Relaxed structures: C2/m Ni3Sn4(001) on I4/mmm TaNi2(001)

3 cells of Ni3Sn4(001) on 8 of TaNi2(001), with [130] along [1-10]; the film is strained by +3.4% and +3.3% in the plane and −2.4% along its normal. The learned potential PET-MAD placed the film on the substrate, for up to three pairs of terminations. DFT then relaxed up to 6 Å on each side of the interface, with the rest of the substrate held and the rest of the film rigid, and the same atoms of each slab alone.

The interface (75 Ni, 36 Sn and 24 Ta atoms), relaxed in r2SCAN+rVV10:
135
Lattice="6.2696 6.2696 0 -6.2696 6.2696 0 0 0 38.4" pbc="T T F"
Ni 1.562 1.565 6.811
Ni -1.573 4.7 6.811
Ni 1.562 4.7 6.811
Ni 4.697 4.7 6.811
Ni -1.573 7.835 6.811
Ni 1.562 7.835 6.811
Ni 4.697 7.835 6.811
Ni 1.562 10.97 6.811
Ta -0.004 3.131 8.037
Ta 3.13 3.131 8.037
Ta -3.139 6.266 8.037
Ta -0.004 6.266 8.037
Ta 3.13 6.266 8.037
Ta 6.265 6.266 8.037
Ta -0.004 9.401 8.037
Ta 3.13 9.401 8.037
Ni -1.57 1.569 9.39
Ni 1.565 1.569 9.39
Ni -4.704 4.704 9.39
Ni -1.57 4.704 9.39
Ni 1.565 4.704 9.39
Ni 4.7 4.704 9.39
Ni -1.57 7.838 9.39
Ni 1.565 7.838 9.39
Ni -0.002 3.136 10.656
Ni 3.133 3.136 10.656
Ni -3.137 6.27 10.656
Ni -0.002 6.27 10.656
Ni 3.133 6.27 10.656
Ni 6.267 6.27 10.656
Ni -0.002 9.405 10.656
Ni 3.133 9.405 10.656
Ta -1.567 1.567 11.961
Ta 1.567 1.567 11.961
Ta -4.702 4.702 11.961
Ta -1.567 4.702 11.961
Ta 1.567 4.702 11.961
Ta 4.702 4.702 11.961
Ta -1.567 7.837 11.961
Ta 1.567 7.837 11.961
Ni -3.117 6.27 13.249
Ni -3.14 3.142 13.272
Ni 0.018 3.079 13.291
Ni 0.035 6.269 13.252
Ni 3.107 6.27 13.324
Ni 6.229 6.269 13.279
Ni -3.14 9.397 13.27
Ni 0.017 9.46 13.29
Ni -1.465 4.686 14.487
Ni -1.463 7.851 14.485
Ni 1.547 4.705 14.586
Ni -4.783 4.814 14.603
Ni -4.785 7.724 14.604
Ni 1.546 7.833 14.586
Ni 4.721 4.806 14.656
Ni 4.722 7.734 14.657
Ta -3.165 3.178 15.734
Ta -3.045 6.269 15.718
Ta -3.165 9.358 15.73
Ta 0.046 6.269 15.815
Ta 0.006 3.068 15.86
Ta 0.006 9.471 15.856
Ta 3.111 6.269 16.023
Ta 6.232 6.269 16.21
Ni -1.592 4.689 16.957
Ni -1.59 7.852 16.955
Ni -1.799 1.821 17.185
Ni 1.574 4.535 17.226
Ni -4.374 4.771 17.185
Ni -4.37 7.767 17.186
Ni 1.567 8.004 17.228
Ni -1.8 10.713 17.183
Sn 0.104 6.259 18.767
Ni 4.808 6.261 18.761
Sn 0.152 2.14 18.861
Sn 0.152 10.374 18.858
Ni -1.566 4.052 19.033
Ni -1.567 8.457 19.038
Sn -3.207 6.26 19.111
Sn 3.048 4.203 19.344
Sn 3.048 8.306 19.346
Ni -5.608 6.257 20.316
Ni 0.637 4.213 20.358
Ni 0.638 8.302 20.358
Sn 4.481 6.255 21.276
Sn -1.78 4.213 21.418
Sn -1.777 8.299 21.421
Sn 1.126 2.082 21.844
Sn 1.126 10.433 21.843
Ni -3.491 6.256 21.915
Sn 1.134 6.257 21.86
Ni 2.814 4.167 21.96
Ni 2.814 8.344 21.961
Ni -2.999 4.161 23.592
Ni 3.271 6.251 23.592
Ni -2.999 8.341 23.592
Sn -1.266 2.072 23.7
Sn -1.266 6.252 23.7
Sn -1.266 10.432 23.7
Sn 1.647 4.168 24.318
Sn -4.623 6.258 24.318
Sn 1.647 8.348 24.318
Ni -0.762 4.181 25.242
Ni 5.507 6.271 25.242
Ni -0.762 8.361 25.242
Sn -3.17 4.198 26.169
Sn 3.099 6.287 26.169
Sn -3.17 8.377 26.169
Sn -0.251 2.115 26.782
Sn -0.251 6.295 26.782
Sn -0.251 10.475 26.782
Ni 1.478 4.207 26.895
Ni -4.792 6.296 26.895
Ni 1.478 8.386 26.895
Ni 1.918 2.114 28.486
Ni 1.918 6.293 28.486
Ni 1.918 10.473 28.486
Sn 3.594 4.202 28.656
Sn -2.676 6.291 28.656
Sn 3.593 8.381 28.656
Sn 0.288 4.202 29.147
Sn -5.981 6.292 29.147
Sn 0.289 8.382 29.147
Ni -2.178 4.202 30.197
Ni 4.092 6.292 30.197
Ni -2.178 8.382 30.197
Sn 1.704 2.111 31.186
Sn 1.704 6.291 31.186
Sn 1.704 10.47 31.186
Sn -1.469 2.114 31.595
Ni 0.067 4.203 31.56
Ni -6.202 6.293 31.56
Sn -1.469 6.294 31.595
Ni 0.067 8.383 31.56
Sn -1.469 10.474 31.595

The strained slab of C2/m Ni3Sn4(001) alone (27 Ni and 36 Sn atoms), relaxed in r2SCAN+rVV10:
63
Lattice="6.2696 6.2696 0 -6.2696 6.2696 0 0 0 25.92" pbc="T T F"
Sn -0.021 2.076 6.584
Ni -1.568 4.166 6.646
Sn -0.02 6.256 6.584
Ni 4.702 6.255 6.646
Ni -1.568 8.345 6.646
Sn -0.02 10.436 6.585
Sn 3.074 4.165 7.03
Sn -3.196 6.256 7.03
Sn 3.074 8.345 7.03
Ni 0.667 4.167 8.014
Ni -5.603 6.257 8.014
Ni 0.667 8.346 8.014
Sn -1.781 4.165 9.055
Sn 4.489 6.255 9.055
Sn -1.78 8.345 9.055
Sn 1.146 2.077 9.536
Sn 1.146 6.256 9.536
Sn 1.146 10.436 9.537
Ni 2.827 4.165 9.7
Ni -3.443 6.255 9.7
Ni 2.826 8.345 9.7
Ni -2.987 4.162 11.311
Ni 3.283 6.252 11.311
Ni -2.987 8.341 11.311
Sn -1.255 2.073 11.419
Sn -1.255 6.253 11.419
Sn -1.255 10.433 11.419
Sn 1.659 4.169 12.037
Sn -4.611 6.259 12.037
Sn 1.659 8.349 12.037
Ni -0.75 4.182 12.961
Ni 5.519 6.271 12.961
Ni -0.751 8.361 12.961
Sn -3.159 4.198 13.889
Sn 3.111 6.288 13.889
Sn -3.159 8.378 13.889
Sn -0.24 2.116 14.502
Sn -0.239 6.295 14.502
Sn -0.239 10.475 14.502
Ni 1.489 4.207 14.614
Ni -4.78 6.297 14.614
Ni 1.489 8.387 14.614
Ni 1.93 2.114 16.206
Ni 1.93 6.294 16.206
Ni 1.93 10.474 16.206
Sn 3.605 4.202 16.376
Sn -2.664 6.292 16.376
Sn 3.605 8.382 16.376
Sn 0.3 4.203 16.866
Sn -5.97 6.293 16.866
Sn 0.3 8.383 16.866
Ni -2.166 4.203 17.916
Ni 4.104 6.293 17.916
Ni -2.166 8.383 17.916
Sn 1.716 2.112 18.905
Sn 1.716 6.292 18.905
Sn 1.716 10.471 18.905
Sn -1.457 2.115 19.314
Ni 0.079 4.204 19.279
Ni -6.191 6.293 19.279
Sn -1.457 6.295 19.314
Ni 0.079 8.383 19.279
Sn -1.457 10.474 19.314
